Relaxed crystal structures

V6ReGe (Pm-3), relaxed in r2SCAN:
{"group": "Pm-3", "cell": {"a": 4.76}, "sites": [["V", "6f", 0.2461, 0, 0.5], ["Re", "1a", 0, 0, 0], ["Ge", "1b", 0.5, 0.5, 0.5]]}

V6IrPt (Pm-3), relaxed in r2SCAN:
{"group": "Pm-3", "cell": {"a": 4.769}, "sites": [["V", "6f", 0.2483, 0, 0.5], ["Ir", "1a", 0, 0, 0], ["Pt", "1b", 0.5, 0.5, 0.5]]}

V6IrSb (Pm-3), relaxed in r2SCAN:
{"group": "Pm-3", "cell": {"a": 4.839}, "sites": [["V", "6f", 0.2403, 0, 0.5], ["Ir", "1a", 0, 0, 0], ["Sb", "1b", 0.5, 0.5, 0.5]]}

V6PtAu (Pm-3), relaxed in r2SCAN:
{"group": "Pm-3", "cell": {"a": 4.837}, "sites": [["V", "6f", 0.246, 0, 0.5], ["Pt", "1a", 0, 0, 0], ["Au", "1b", 0.5, 0.5, 0.5]]}

V6PtAu (Pm-3), no spin, relaxed in r2SCAN:
{"group": "Pm-3", "cell": {"a": 4.811}, "sites": [["V", "6f", 0.2452, 0, 0.5], ["Pt", "1a", 0, 0, 0], ["Au", "1b", 0.5, 0.5, 0.5]]}

TaV6Ir (Pm-3), relaxed in r2SCAN:
{"group": "Pm-3", "cell": {"a": 4.828}, "sites": [["V", "6f", 0.2453, 0, 0.5], ["Ir", "1a", 0, 0, 0], ["Ta", "1b", 0.5, 0.5, 0.5]]}

V6WRe (Pm-3), relaxed in r2SCAN:
{"group": "Pm-3", "cell": {"a": 4.813}, "sites": [["V", "6f", 0.2478, 0, 0.5], ["Re", "1a", 0, 0, 0], ["W", "1b", 0.5, 0.5, 0.5]]}

V6GeSb (Pm-3), relaxed in r2SCAN:
{"group": "Pm-3", "cell": {"a": 4.826}, "sites": [["V", "6f", 0.2403, 0, 0.5], ["Ge", "1a", 0, 0, 0], ["Sb", "1b", 0.5, 0.5, 0.5]]}

V6ReSb (Pm-3), relaxed in r2SCAN:
{"group": "Pm-3", "cell": {"a": 4.85}, "sites": [["V", "6f", 0.2375, 0, 0.5], ["Re", "1a", 0, 0, 0], ["Sb", "1b", 0.5, 0.5, 0.5]]}

V6ReHg (Pm-3), relaxed in r2SCAN:
{"group": "Pm-3", "cell": {"a": 4.838}, "sites": [["V", "6f", 0.2386, 0, 0.5], ["Re", "1a", 0, 0, 0], ["Hg", "1b", 0.5, 0.5, 0.5]]}

V3Hg (Pm-3n), no spin, relaxed in r2SCAN:
{"group": "Pm-3n", "cell": {"a": 4.909}, "sites": [["V", "6c", 0.25, 0, 0.5], ["Hg", "2a", 0, 0, 0]]}
